Relaxed structures from a DFT study of interstitial O in a stack of amorphous SiO2 between Ru(0001) electrodes with 1.1 more O per nm²

They can include metastable forms and reference structures, such as a clean host or a free molecule. Learned potentials proposed many of the starting structures, and made any amorphous part.

A periodic cell (O75Ru75Si36), relaxed in r2SCAN:
186
Lattice="9.7515 0 0 0.3751 9.7442 0 0.5397 -0.2174 29.5115" pbc="T T T"
Ru 2.23 1.207 0.019
Ru 4.877 1.879 -0.003
Ru 0.354 3.175 0.018
Ru 3.04 3.829 0.036
Ru 8.286 5.076 0.017
Ru 3.738 6.349 0.028
Ru 9.405 0.507 0.066
Ru 7.516 2.518 0.052
Ru 5.663 4.457 0.055
Ru 1.202 5.765 0.055
Ru 6.417 7.015 0.066
Ru 9.042 7.701 0.073
Ru 1.902 8.38 0.102
Ru 4.539 8.935 0.06
Ru 7.165 9.62 0.075
Ru 1.147 0.134 2.114
Ru 3.771 0.77 2.076
Ru 6.396 1.424 2.068
Ru 9.035 2.062 2.1
Ru 1.901 2.723 2.062
Ru 4.524 3.361 2.075
Ru 7.15 4.018 2.093
Ru 9.779 4.659 2.099
Ru 2.658 5.308 2.122
Ru 5.284 5.964 2.088
Ru 7.894 6.617 2.101
Ru 0.744 7.242 2.137
Ru 3.421 7.902 2.126
Ru 6.04 8.557 2.115
Ru 8.666 9.209 2.113
Ru 9.409 0.564 4.243
Ru 2.298 1.214 4.238
Ru 4.916 1.851 4.231
Ru 7.534 2.498 4.246
Ru 3.039 3.794 4.244
Ru 5.662 4.448 4.245
Ru 8.294 5.098 4.241
Ru 1.162 5.739 4.247
Ru 3.798 6.396 4.247
Ru 1.911 8.345 4.243
Ru 4.542 9.006 4.243
Ru 7.159 9.653 4.25
Ru 0.415 3.151 4.25
Ru 6.412 7.041 4.26
Ru 9.042 7.697 4.262
Ru 1.165 0.117 6.379
Ru 3.789 0.767 6.387
Ru 6.408 1.418 6.413
Ru 9.042 2.069 6.386
Ru 1.909 2.715 6.39
Ru 4.54 3.364 6.399
Ru 7.158 4.016 6.383
Ru 9.786 4.664 6.392
Ru 2.665 5.316 6.405
Ru 5.28 5.962 6.396
Ru 7.918 6.595 6.378
Ru 0.807 7.266 6.376
Ru 3.411 7.918 6.388
Ru 6.029 8.561 6.389
Ru 8.673 9.222 6.376
Ru 9.431 0.583 8.432
Ru 2.292 1.209 8.448
Ru 4.91 1.866 8.444
Ru 7.526 2.478 8.439
Ru 0.448 3.138 8.443
Ru 3.029 3.801 8.445
Ru 5.637 4.421 8.445
Ru 1.215 5.748 8.446
Ru 3.778 6.406 8.447
Ru 9.02 7.734 8.41
Ru 1.931 8.361 8.445
Ru 4.504 8.995 8.447
Ru 7.177 9.671 8.444
Ru 8.278 5.061 8.456
Ru 6.455 7.085 8.454
O 7.812 7.767 10.116
O 8.133 5.133 10.437
Si 8.237 6.565 11.158
O 9.786 6.799 11.66
O 7.197 6.666 12.394
O 3.031 0.557 12.748
O 5.873 8.906 12.826
O 2.146 5.629 12.893
Si 1.037 6.828 12.915
O 4.569 6.546 12.998
O 1.813 8.24 13.052
Si 5.985 7.31 13.214
Si 4.459 0.198 13.511
Si 3.518 5.589 13.783
Si 2.584 9.379 13.863
O 5.131 1.583 14.008
O 4.239 4.146 13.976
O 9.877 6.768 14.236
O 10.114 2.732 14.631
O 4.012 9.017 14.629
O 8.136 4.708 14.74
O 6.343 7.109 14.767
O 1.276 0.389 14.949
Si 4.451 2.804 14.864
O 3.016 6.134 15.245
O 2.979 2.341 15.321
Si 9.116 5.936 15.341
Si 1.457 1.902 15.521
Si 9.092 3.619 15.511
O 5.396 3.039 16.157
O 10.015 4.848 16.159
O 8.549 7.137 16.311
Si 6.196 7.158 16.351
O 8.471 2.655 16.677
Si 3.337 6.516 16.776
O 6.187 8.699 16.802
O 4.95 6.321 16.942
O 7.494 6.364 17.011
O 1.147 2.209 17.102
O 2.997 8.07 17.126
Si 5.621 2.7 17.73
Si 9.539 2.598 17.948
O 2.532 5.667 17.915
O 6.265 1.227 17.992
Si 6.107 9.471 18.215
O 4.164 2.806 18.425
O 6.592 3.753 18.443
Si 3.298 8.633 18.625
O 4.192 -0.135 18.676
O 9.216 4.026 18.69
O 2.038 9.478 19.107
O 9.55 1.525 19.165
O 6.874 8.594 19.322
Si 7.754 4.371 19.357
O 7.352 5.914 19.536
Si 2.696 5.975 19.524
O 3.614 7.33 19.567
Si 3.578 3.064 19.9
Si 1.127 0.99 19.956
O 2.212 2.201 20.075
O 3.306 4.637 20.157
Si 7.446 7.374 20.198
O 1.43 6.362 20.434
O 9.005 7.679 20.413
O 7.817 3.692 20.83
O 4.735 2.716 20.994
O 0.763 0.411 21.407
Si 9.988 6.855 21.39
O 6.701 7.251 21.633
O 9.331 5.523 22.037
Si 8.503 4.144 22.213
O 3.594 1.038 22.489
Si 4.636 2.276 22.536
O 10.256 7.888 22.607
O 9.458 2.961 22.783
Si 1.247 9.322 22.784
Si 6.659 7.885 23.11
O 7.721 9.142 23.144
O 5.981 1.662 23.184
O 7.316 4.376 23.28
O 5.188 8.502 23.332
O 2.674 8.749 23.266
O 4.11 3.502 23.463
Si 4.01 9.558 23.543
O 0.51 0.686 23.927
Si 6.918 0.676 24.059
Si 9.518 2.107 24.166
O 6.927 6.762 24.253
O 8.046 1.649 24.648
Si 7.05 5.188 24.646
O 3.717 0.561 24.979
Si 4.18 4.136 24.952
O 3.259 5.44 25.12
O 6.228 -0.094 25.291
O 10.13 3.069 25.324
O 5.697 4.577 25.3
O 8.239 4.931 25.701
O 3.59 3.018 26.006
O 0.926 5.561 26.229
Si 3.758 1.457 26.311
Si 9.629 4.318 26.273
O 2.665 7.692 26.334
Si 2.458 6.062 26.392
Si 5.913 -0.161 26.859
O 5.206 1.331 27.118
O 2.668 0.633 27.23
O 5.001 8.59 27.245
Si 3.29 8.684 27.494
O 7.638 9.238 27.599
O 9.441 3.755 27.788
O 3.024 5.486 27.815

A periodic cell (O75Ru75Si36, net moment 1.9 μB), relaxed in r2SCAN:
186
Lattice="9.7515 0 0 0.3751 9.7442 0 0.5397 -0.2174 29.5115" pbc="T T T"
Ru 9.447 0.491 0.038
Ru 7.558 2.504 0.022
Ru 3.081 3.814 0.007
Ru 5.704 4.442 0.026
Ru 1.243 5.749 0.027
Ru 3.778 6.334 0.001
Ru 6.457 7 0.039
Ru 9.084 7.686 0.046
Ru 4.581 8.919 0.034
Ru 1.944 8.365 0.075
Ru 7.207 9.604 0.051
Ru 3.812 0.755 2.048
Ru 6.438 1.41 2.041
Ru 1.941 2.708 2.032
Ru 4.565 3.345 2.045
Ru 1.188 0.119 2.086
Ru 9.076 2.047 2.072
Ru 7.191 4.003 2.065
Ru 9.819 4.643 2.071
Ru 2.697 5.293 2.094
Ru 5.325 5.949 2.06
Ru 7.935 6.601 2.073
Ru 0.784 7.227 2.11
Ru 3.461 7.886 2.098
Ru 6.081 8.542 2.089
Ru 8.706 9.194 2.086
Ru 9.449 0.549 4.217
Ru 2.338 1.2 4.211
Ru 4.957 1.837 4.204
Ru 7.574 2.484 4.22
Ru 0.455 3.137 4.223
Ru 3.079 3.779 4.216
Ru 5.703 4.433 4.218
Ru 8.334 5.083 4.215
Ru 1.201 5.724 4.219
Ru 3.838 6.382 4.22
Ru 6.452 7.027 4.233
Ru 9.081 7.682 4.236
Ru 1.95 8.331 4.216
Ru 4.582 8.992 4.215
Ru 7.2 9.639 4.224
Ru 1.204 0.103 6.353
Ru 3.828 0.754 6.361
Ru 6.449 1.405 6.388
Ru 9.081 2.055 6.361
Ru 1.949 2.703 6.362
Ru 4.579 3.348 6.373
Ru 7.2 4.002 6.361
Ru 9.824 4.65 6.367
Ru 2.703 5.302 6.377
Ru 5.317 5.945 6.365
Ru 7.96 6.58 6.353
Ru 0.846 7.25 6.352
Ru 3.45 7.904 6.362
Ru 6.067 8.55 6.361
Ru 8.712 9.206 6.353
Ru 9.472 0.57 8.407
Ru 2.331 1.198 8.421
Ru 4.947 1.853 8.418
Ru 7.568 2.465 8.415
Ru 0.483 3.126 8.417
Ru 3.068 3.787 8.418
Ru 5.676 4.406 8.419
Ru 8.313 5.055 8.441
Ru 1.251 5.735 8.419
Ru 3.815 6.391 8.418
Ru 6.487 7.079 8.415
Ru 9.059 7.719 8.393
Ru 1.967 8.346 8.418
Ru 4.539 8.982 8.42
Ru 7.218 9.649 8.424
O 7.794 7.809 10.066
O 8.089 5.182 10.407
Si 8.081 6.605 11.162
O 9.542 6.85 11.854
O 6.856 6.682 12.215
O 5.516 8.937 12.62
O 2.694 0.565 12.848
O 4.297 6.543 12.991
O 1.828 5.637 13.142
Si 5.697 7.366 13.087
Si 0.707 6.833 13.181
Si 4.204 0.227 13.449
O 1.522 8.215 13.362
O 4.945 1.602 13.886
Si 3.299 5.599 13.863
O 4.034 4.152 14
Si 2.386 9.366 14.043
O 9.421 6.777 14.421
O 6.181 7.318 14.613
O 3.896 9.032 14.643
O 0.399 2.738 14.731
O 7.959 4.471 14.749
Si 4.366 2.803 14.845
O 1.194 0.37 15.217
O 2.971 2.281 15.437
O 2.969 6.166 15.352
Si 8.689 5.817 15.46
Si 9.025 3.533 15.563
Si 1.444 1.907 15.673
O 5.386 3.025 16.087
O 9.762 4.865 16.236
Si 6.272 7.246 16.207
O 8.799 9.471 16.21
O 7.717 6.575 16.486
O 8.471 2.548 16.749
Si 3.457 6.544 16.832
O 6.233 8.729 16.82
O 5.082 6.347 16.857
O 1.17 2.292 17.233
O 3.143 8.094 17.205
Si 5.617 2.738 17.674
O 6.292 1.29 17.967
Si 9.519 2.57 18.031
O 2.681 5.69 17.988
Si 6.197 9.52 18.221
O 4.17 2.827 18.398
O 6.566 3.836 18.362
O 9.186 4.004 18.739
Si 3.409 8.657 18.703
O 4.308 -0.121 18.774
O 2.134 9.512 19.127
O 9.569 1.507 19.255
Si 7.716 4.445 19.298
O 7.407 6.027 19.317
O 7.044 8.702 19.317
Si 2.813 5.989 19.599
O 3.705 7.36 19.664
Si 3.627 3.063 19.895
Si 1.184 0.996 19.989
O 2.247 2.23 20.107
Si 7.55 7.414 20.125
O 3.422 4.638 20.211
O 9.113 7.635 20.392
O 1.539 6.336 20.517
O 7.698 3.851 20.811
O 4.791 2.658 20.964
O 0.834 0.378 21.425
Si 10.057 6.829 21.418
O 6.788 7.225 21.553
O 9.372 5.503 22.051
Si 8.486 4.155 22.181
O 3.597 1.033 22.483
Si 4.663 2.251 22.51
O 10.281 7.874 22.638
O 9.408 2.908 22.685
Si 1.284 9.304 22.806
Si 6.702 7.868 23.029
O 7.758 9.129 23.089
O 5.994 1.627 23.175
O 5.228 8.494 23.23
O 7.35 4.35 23.307
O 2.705 8.725 23.302
O 4.155 3.495 23.427
Si 4.051 9.536 23.514
O 0.543 0.698 23.921
Si 6.948 0.641 24.028
Si 9.515 2.11 24.104
O 6.942 6.759 24.191
O 8.064 1.623 24.625
Si 7.064 5.201 24.639
Si 4.204 4.122 24.918
O 3.79 0.516 24.961
O 3.256 5.406 25.087
O 10.108 3.121 25.233
O 6.281 -0.156 25.26
O 5.705 4.598 25.289
O 8.236 4.98 25.722
O 3.632 2.988 25.966
Si 9.633 4.334 26.241
O 0.94 5.569 26.221
Si 3.815 1.431 26.277
O 2.711 7.671 26.311
Si 2.481 6.044 26.366
Si 5.962 -0.193 26.826
O 5.264 1.304 27.083
O 2.723 0.613 27.202
O 5.048 8.565 27.229
Si 3.336 8.664 27.466
O 7.683 9.21 27.578
O 9.472 3.736 27.749
O 3.055 5.462 27.787
Ru 2.813 0.974 29.501
Ru 5.46 1.646 29.479
Ru 0.934 2.942 29.5
Ru 8.867 4.841 29.499

A periodic cell (O75Ru75Si36), relaxed in r2SCAN:
186
Lattice="9.7515 0 0 0.3751 9.7442 0 0.5397 -0.2174 29.5115" pbc="T T T"
Ru 9.436 0.496 0.043
Ru 7.544 2.507 0.028
Ru 3.07 3.819 0.011
Ru 5.694 4.445 0.031
Ru 1.232 5.752 0.03
Ru 3.768 6.338 0.006
Ru 6.446 7.005 0.045
Ru 4.569 8.925 0.043
Ru 9.073 7.691 0.05
Ru 1.931 8.369 0.078
Ru 7.195 9.61 0.059
Ru 6.426 1.416 2.048
Ru 1.929 2.712 2.035
Ru 1.177 0.124 2.09
Ru 3.8 0.761 2.054
Ru 9.064 2.052 2.077
Ru 4.554 3.35 2.05
Ru 7.181 4.008 2.068
Ru 9.808 4.648 2.073
Ru 2.686 5.298 2.1
Ru 5.312 5.954 2.066
Ru 7.924 6.604 2.076
Ru 0.773 7.231 2.114
Ru 3.448 7.891 2.104
Ru 6.07 8.547 2.096
Ru 8.696 9.199 2.092
Ru 9.438 0.555 4.221
Ru 2.326 1.206 4.215
Ru 4.945 1.842 4.209
Ru 7.562 2.49 4.225
Ru 0.443 3.143 4.228
Ru 3.067 3.785 4.221
Ru 5.692 4.439 4.224
Ru 8.322 5.089 4.22
Ru 1.189 5.729 4.224
Ru 3.826 6.387 4.225
Ru 6.441 7.032 4.239
Ru 9.069 7.687 4.241
Ru 1.938 8.337 4.22
Ru 4.57 8.997 4.22
Ru 7.188 9.645 4.23
Ru 1.192 0.109 6.357
Ru 3.816 0.76 6.365
Ru 6.437 1.411 6.393
Ru 9.069 2.061 6.366
Ru 1.937 2.709 6.367
Ru 4.568 3.355 6.378
Ru 7.189 4.009 6.368
Ru 9.81 4.656 6.374
Ru 2.691 5.308 6.381
Ru 5.306 5.951 6.371
Ru 7.948 6.585 6.36
Ru 0.833 7.256 6.357
Ru 3.438 7.91 6.366
Ru 6.055 8.556 6.366
Ru 8.7 9.212 6.357
Ru 9.46 0.576 8.411
Ru 2.319 1.205 8.425
Ru 4.935 1.859 8.422
Ru 7.558 2.472 8.421
Ru 0.47 3.132 8.422
Ru 3.056 3.793 8.423
Ru 5.662 4.412 8.425
Ru 1.238 5.742 8.423
Ru 3.803 6.398 8.423
Ru 6.473 7.085 8.421
Ru 9.048 7.727 8.398
Ru 1.956 8.352 8.423
Ru 4.526 8.988 8.424
Ru 7.207 9.656 8.429
Ru 8.301 5.062 8.455
O 7.781 7.832 10.077
O 8.076 5.206 10.43
Si 8.079 6.634 11.17
O 9.554 6.884 11.845
O 6.877 6.727 12.256
O 5.506 8.969 12.656
O 2.678 0.609 12.918
O 4.328 6.57 13.082
Si 5.723 7.406 13.136
O 1.839 5.689 13.169
Si 0.716 6.883 13.169
O 1.526 8.264 13.375
Si 4.193 0.252 13.489
O 4.934 1.627 13.924
Si 3.295 5.636 13.918
O 4.007 4.177 14.05
Si 2.384 9.391 14.103
O 9.416 6.852 14.404
O 7.981 4.501 14.645
O 10.124 2.659 14.685
O 6.239 7.411 14.658
O 3.897 9.051 14.689
Si 4.34 2.822 14.878
O 1.195 0.355 15.31
Si 8.724 5.821 15.395
O 2.94 6.192 15.412
O 2.946 2.3 15.478
Si 9.021 3.535 15.455
Si 1.42 1.914 15.706
O 5.375 3.034 16.109
O 9.828 4.845 16.093
Si 6.316 7.187 16.242
O 7.767 6.511 16.477
O 8.418 2.648 16.696
O 5.133 6.22 16.791
Si 3.52 6.474 16.882
O 6.285 8.614 16.974
O 1.101 2.397 17.235
O 3.337 8.021 17.356
Si 5.611 2.694 17.68
O 6.321 1.254 17.93
Si 9.45 2.801 17.982
O 2.764 5.613 18.05
Si 6.297 9.496 18.316
O 4.154 2.667 18.39
O 6.497 3.803 18.426
O 9.093 4.266 18.601
O 1.299 0.007 18.855
Si 3.693 8.387 18.893
O 4.806 9.529 18.971
O 9.433 1.857 19.302
Si 7.632 4.556 19.274
O 7.191 6.109 19.268
O 7.26 8.801 19.404
Si 2.99 5.841 19.669
O 4.108 7.043 19.718
O 2.336 8.762 19.718
Si 3.672 2.907 19.905
Si 0.987 1.173 19.988
O 2.24 2.187 20.142
Si 7.63 7.407 20.125
O 9.229 7.343 20.232
O 3.532 4.469 20.254
O 1.766 6.261 20.626
O 7.753 3.978 20.785
O 4.86 2.482 20.939
O 0.647 0.482 21.384
Si 10.182 6.745 21.385
O 6.943 7.245 21.585
O 9.532 5.445 22.105
Si 8.53 4.181 22.181
Si 4.69 2.252 22.523
O 10.251 7.907 22.517
O 3.563 1.098 22.561
O 9.36 2.869 22.676
Si 1.246 9.337 22.717
Si 6.733 7.896 23.043
O 5.239 8.517 23.143
O 2.69 8.741 23.134
O 7.78 9.16 23.122
O 5.988 1.642 23.254
O 4.21 3.572 23.34
O 7.378 4.41 23.282
Si 4.033 9.52 23.479
O 0.542 0.684 23.894
Si 6.954 0.647 24.081
Si 9.512 2.096 24.106
O 6.919 6.786 24.215
Si 7.072 5.22 24.636
O 8.078 1.615 24.681
Si 4.223 4.12 24.868
O 3.748 0.384 24.979
O 3.273 5.395 25.083
O 10.117 3.125 25.212
O 5.721 4.583 25.27
O 6.642 9.557 25.273
O 8.247 4.989 25.713
O 3.633 2.929 25.84
Si 3.795 1.388 26.237
Si 9.641 4.333 26.231
O 0.954 5.562 26.205
O 2.72 7.656 26.307
Si 2.495 6.029 26.364
Si 6.321 9.544 26.843
O 5.239 1.296 27.054
O 2.706 0.61 27.2
O 5.037 8.557 27.255
Si 3.319 8.659 27.47
O 7.675 9.222 27.586
O 9.476 3.74 27.74
O 3.061 5.442 27.786
Ru 2.803 0.98 29.503
Ru 5.448 1.653 29.486
Ru 0.923 2.946 29.502
Ru 8.857 4.845 29.497

A periodic cell (O75Ru75Si36), relaxed in r2SCAN:
186
Lattice="9.7515 0 0 0.3751 9.7442 0 0.5397 -0.2174 29.5115" pbc="T T T"
Ru 9.457 0.465 0.043
Ru 7.565 2.473 0.03
Ru 3.091 3.783 0.012
Ru 5.713 4.414 0.03
Ru 1.251 5.721 0.03
Ru 3.787 6.306 0.004
Ru 6.463 6.972 0.043
Ru 9.094 7.66 0.049
Ru 4.591 8.892 0.039
Ru 1.953 8.34 0.076
Ru 7.218 9.575 0.063
Ru 6.446 1.383 2.05
Ru 1.947 2.681 2.036
Ru 1.196 0.091 2.09
Ru 3.819 0.728 2.054
Ru 9.083 2.02 2.076
Ru 4.573 3.318 2.051
Ru 7.199 3.975 2.067
Ru 9.825 4.615 2.072
Ru 2.704 5.265 2.097
Ru 5.331 5.921 2.063
Ru 7.943 6.571 2.074
Ru 0.792 7.199 2.112
Ru 3.467 7.859 2.102
Ru 6.088 8.514 2.096
Ru 8.715 9.166 2.092
Ru 9.456 0.521 4.22
Ru 2.343 1.173 4.215
Ru 4.963 1.809 4.209
Ru 7.58 2.457 4.225
Ru 0.46 3.109 4.226
Ru 3.085 3.751 4.219
Ru 5.709 4.404 4.221
Ru 8.339 5.055 4.217
Ru 1.206 5.696 4.221
Ru 3.843 6.354 4.222
Ru 6.458 6.998 4.236
Ru 9.087 7.654 4.239
Ru 1.956 8.303 4.219
Ru 4.586 8.964 4.218
Ru 7.206 9.612 4.229
Ru 1.208 0.075 6.356
Ru 3.831 0.726 6.364
Ru 6.452 1.377 6.391
Ru 9.084 2.027 6.364
Ru 1.952 2.676 6.365
Ru 4.583 3.321 6.379
Ru 7.206 3.974 6.365
Ru 9.828 4.622 6.369
Ru 2.706 5.274 6.378
Ru 5.319 5.915 6.365
Ru 7.965 6.551 6.353
Ru 0.848 7.222 6.356
Ru 3.454 7.876 6.364
Ru 6.068 8.524 6.361
Ru 8.716 9.178 6.356
Ru 9.475 0.543 8.41
Ru 2.332 1.171 8.424
Ru 4.949 1.824 8.421
Ru 7.572 2.436 8.419
Ru 0.483 3.1 8.42
Ru 3.067 3.759 8.422
Ru 5.682 4.377 8.424
Ru 8.308 5.028 8.445
Ru 1.251 5.709 8.422
Ru 3.815 6.363 8.42
Ru 6.481 7.054 8.404
Ru 9.062 7.69 8.397
Ru 1.969 8.317 8.422
Ru 4.538 8.955 8.422
Ru 7.219 9.617 8.428
O 7.754 7.814 10.053
O 7.956 5.173 10.403
Si 7.99 6.6 11.144
O 9.453 6.813 11.838
O 6.777 6.726 12.206
O 5.454 8.988 12.612
O 2.659 0.664 12.772
O 4.233 6.576 12.997
Si 0.655 6.919 13.122
Si 5.625 7.415 13.075
O 1.487 8.301 13.145
O 1.749 5.705 13.163
Si 4.137 0.287 13.423
O 4.868 1.645 13.925
Si 3.224 5.646 13.868
Si 2.297 9.44 13.909
O 3.902 4.173 13.994
O 9.427 7.017 14.418
O 7.977 4.687 14.49
O 10.103 2.811 14.556
O 6.11 7.394 14.604
O 3.772 9.086 14.579
Si 4.232 2.838 14.857
O 1.033 0.41 15.053
Si 8.969 3.671 15.305
Si 8.681 5.958 15.35
O 2.844 2.282 15.448
O 2.934 6.214 15.364
Si 1.294 1.928 15.564
O 5.223 3.118 16.109
O 9.741 4.94 16.056
Si 6.246 7.303 16.192
O 8.257 2.716 16.42
O 7.69 6.612 16.427
Si 3.425 6.607 16.835
O 6.275 8.787 16.802
O 5.051 6.438 16.873
O 0.899 2.252 17.111
O 3.082 8.157 17.192
Si 5.512 2.796 17.675
Si 9.204 2.62 17.773
O 6.226 1.355 17.898
O 2.681 5.745 18.005
Si 6.203 9.572 18.204
O 6.422 3.913 18.381
O 4.102 2.831 18.474
O 9.014 4.061 18.506
Si 3.351 8.768 18.666
O 4.32 -0.117 18.764
O 8.761 1.357 18.766
O 1.775 0.044 18.977
Si 7.64 4.516 19.238
O 7.373 6.108 19.279
O 7.084 8.78 19.3
Si 2.793 6.052 19.614
O 9.757 1.939 19.707
O 3.527 7.51 19.7
Si 3.719 3.178 19.998
Si 1.373 1.097 20.117
Si 7.554 7.476 20.117
O 3.555 4.772 20.226
O 2.373 2.342 20.352
O 9.119 7.651 20.425
O 1.481 6.233 20.523
O 7.737 3.918 20.745
O 4.895 2.751 21.039
O 1.101 0.223 21.418
Si 10.049 6.814 21.445
O 6.779 7.282 21.533
O 9.332 5.526 22.111
Si 8.47 4.156 22.156
O 3.705 0.983 22.467
Si 4.73 2.239 22.555
O 9.392 2.906 22.663
O 10.356 7.846 22.657
Si 1.382 9.255 22.851
Si 6.748 7.865 23.039
O 7.813 9.118 23.111
O 6.069 1.623 23.204
O 7.307 4.314 23.264
O 5.28 8.472 23.298
O 2.772 8.709 23.441
O 4.162 3.436 23.495
Si 4.122 9.535 23.561
O 0.581 0.71 23.866
Si 7.009 0.628 24.06
Si 9.552 2.116 24.085
O 7.01 6.729 24.163
Si 7.088 5.169 24.612
O 8.129 1.607 24.656
O 3.868 0.585 24.966
Si 4.228 4.113 24.964
O 3.278 5.398 25.099
O 10.177 3.121 25.2
O 6.333 -0.164 25.285
O 5.732 4.605 25.297
O 8.274 4.926 25.669
O 3.681 3.006 26.052
Si 9.674 4.318 26.221
O 0.954 5.577 26.203
Si 3.863 1.44 26.322
O 2.731 7.669 26.317
Si 2.495 6.045 26.37
Si 6.372 9.525 26.848
O 5.312 1.284 27.12
O 2.755 0.6 27.201
O 5.071 8.548 27.222
Si 3.362 8.653 27.476
O 7.715 9.16 27.592
O 9.509 3.725 27.727
O 3.059 5.457 27.79
Ru 2.822 0.949 29.507
Ru 5.472 1.617 29.487
Ru 0.944 2.916 29.499
Ru 8.877 4.812 29.494

A periodic cell (O75Ru75Si36), relaxed in r2SCAN:
186
Lattice="9.7515 0 0 0.3751 9.7442 0 0.5397 -0.2174 29.5115" pbc="T T T"
Ru 9.494 0.519 0.022
Ru 7.6 2.529 0.014
Ru 5.749 4.467 0.014
Ru 1.29 5.774 0.01
Ru 6.502 7.025 0.025
Ru 9.129 7.715 0.03
Ru 1.992 8.395 0.048
Ru 4.632 8.947 0.015
Ru 7.254 9.63 0.038
Ru 3.855 0.78 2.032
Ru 6.481 1.434 2.03
Ru 1.983 2.732 2.017
Ru 4.608 3.37 2.032
Ru 5.367 5.975 2.046
Ru 1.232 0.143 2.066
Ru 9.119 2.073 2.058
Ru 7.233 4.028 2.053
Ru 9.863 4.67 2.058
Ru 2.739 5.319 2.078
Ru 7.979 6.627 2.06
Ru 0.829 7.254 2.091
Ru 3.502 7.913 2.078
Ru 6.123 8.567 2.075
Ru 8.75 9.219 2.071
Ru 9.49 0.572 4.202
Ru 2.377 1.224 4.195
Ru 4.997 1.861 4.189
Ru 7.614 2.508 4.207
Ru 0.494 3.161 4.208
Ru 3.119 3.803 4.2
Ru 5.743 4.457 4.203
Ru 8.374 5.108 4.201
Ru 1.241 5.75 4.204
Ru 3.878 6.407 4.203
Ru 6.492 7.051 4.218
Ru 9.123 7.707 4.221
Ru 1.99 8.354 4.201
Ru 4.62 9.016 4.199
Ru 7.241 9.663 4.21
Ru 1.241 0.126 6.338
Ru 3.864 0.777 6.345
Ru 9.118 2.077 6.346
Ru 1.986 2.726 6.346
Ru 7.238 4.026 6.346
Ru 5.352 5.967 6.346
Ru 7.998 6.604 6.339
Ru 0.879 7.275 6.342
Ru 3.486 7.927 6.345
Ru 6.102 8.575 6.342
Ru 8.749 9.227 6.341
Ru 6.486 1.428 6.373
Ru 4.616 3.372 6.358
Ru 9.862 4.673 6.351
Ru 2.739 5.326 6.36
Ru 9.508 0.591 8.394
Ru 2.365 1.222 8.405
Ru 4.982 1.875 8.402
Ru 7.604 2.487 8.4
Ru 0.519 3.149 8.401
Ru 3.102 3.81 8.403
Ru 5.713 4.428 8.404
Ru 8.345 5.077 8.427
Ru 1.286 5.759 8.404
Ru 3.849 6.414 8.402
Ru 6.515 7.104 8.391
Ru 9.091 7.738 8.39
Ru 2.002 8.369 8.405
Ru 4.572 9.006 8.403
Ru 7.249 9.672 8.408
O 7.768 7.824 10.054
O 8.07 5.19 10.394
Si 8.003 6.611 11.146
O 9.428 6.889 11.9
O 6.722 6.643 12.146
O 5.389 8.859 12.662
O 2.565 0.496 12.958
O 4.151 6.471 12.986
Si 5.568 7.272 13.065
O 1.677 5.589 13.157
Si 0.573 6.8 13.231
Si 4.094 0.153 13.503
O 1.402 8.157 13.517
O 4.854 1.533 13.898
Si 3.155 5.525 13.863
O 3.893 4.076 13.984
Si 2.293 9.3 14.175
O 9.245 6.714 14.44
O 6.066 7.13 14.585
O 7.889 4.329 14.741
O 3.823 8.959 14.722
O 0.378 2.653 14.766
Si 4.288 2.752 14.841
O 1.134 0.31 15.374
O 2.819 6.055 15.367
O 2.938 2.202 15.507
Si 8.559 5.701 15.457
Si 8.98 3.437 15.572
Si 1.408 1.864 15.762
O 5.334 3.02 16.054
O 9.683 4.799 16.219
Si 6.125 7.098 16.183
O 7.548 6.39 16.496
O 6.171 8.602 16.737
O 8.457 2.472 16.79
Si 3.276 6.467 16.848
O 4.903 6.284 16.873
O 2.919 8.017 17.18
O 1.143 2.341 17.301
Si 5.549 2.642 17.625
O 6.196 1.17 17.816
O 2.524 5.645 18.045
Si 9.481 2.628 18.086
Si 6.061 9.43 18.109
O 4.118 2.766 18.373
O 6.541 3.619 18.401
Si 3.254 8.64 18.64
O 4.537 9.591 18.596
O 9.077 4.075 18.728
O 2.033 9.548 19.11
O 9.553 1.604 19.346
Si 7.582 4.41 19.31
O 6.92 5.896 19.268
O 6.846 8.646 19.279
Si 2.768 5.969 19.642
O 8.978 7.12 19.564
O 3.605 7.376 19.626
Si 3.648 3.057 19.887
Si 7.374 7.287 19.942
Si 1.174 1.033 20.033
O 2.268 2.239 20.144
O 3.476 4.639 20.187
O 9.451 8.046 20.617
O 1.593 6.265 20.706
O 4.851 2.679 20.927
O 7.707 3.932 20.856
O 0.895 0.401 21.48
O 6.98 7.245 21.511
Si 10.172 6.911 21.593
O 9.319 5.648 22.123
Si 8.514 4.241 22.211
O 3.672 1.108 22.485
Si 4.754 2.311 22.489
O 9.488 3.014 22.675
O 10.394 7.93 22.835
Si 1.397 9.381 22.89
Si 6.829 7.928 22.968
O 6.084 1.671 23.144
O 5.352 8.568 23.118
O 7.875 9.19 23.056
O 2.831 8.786 23.315
O 4.267 3.569 23.398
O 7.39 4.372 23.356
Si 3.806 -0.149 23.488
Si 7.046 0.693 24.002
O 0.691 0.822 23.962
Si 9.605 2.211 24.098
O 7.019 6.825 24.144
O 8.161 1.679 24.59
Si 7.109 5.282 24.651
O 3.932 0.548 24.942
Si 4.261 4.184 24.899
O 3.266 5.434 25.058
O 6.392 -0.113 25.235
O 10.161 3.241 25.221
O 5.736 4.717 25.301
O 8.273 5.078 25.744
O 3.714 3.022 25.927
Si 9.678 4.434 26.245
O 0.976 5.675 26.222
Si 3.909 1.47 26.256
O 2.798 7.72 26.287
Si 2.533 6.1 26.351
Si 6.05 -0.153 26.802
O 5.355 1.346 27.062
O 2.805 0.654 27.163
O 5.132 8.608 27.2
Si 3.419 8.71 27.447
O 7.764 9.248 27.562
O 9.528 3.804 27.736
O 3.108 5.501 27.761
Ru 2.859 1.004 29.482
Ru 5.509 1.673 29.465
Ru 0.981 2.971 29.485
Ru 3.666 3.619 29.506
Ru 8.91 4.868 29.49
Ru 4.364 6.142 29.495
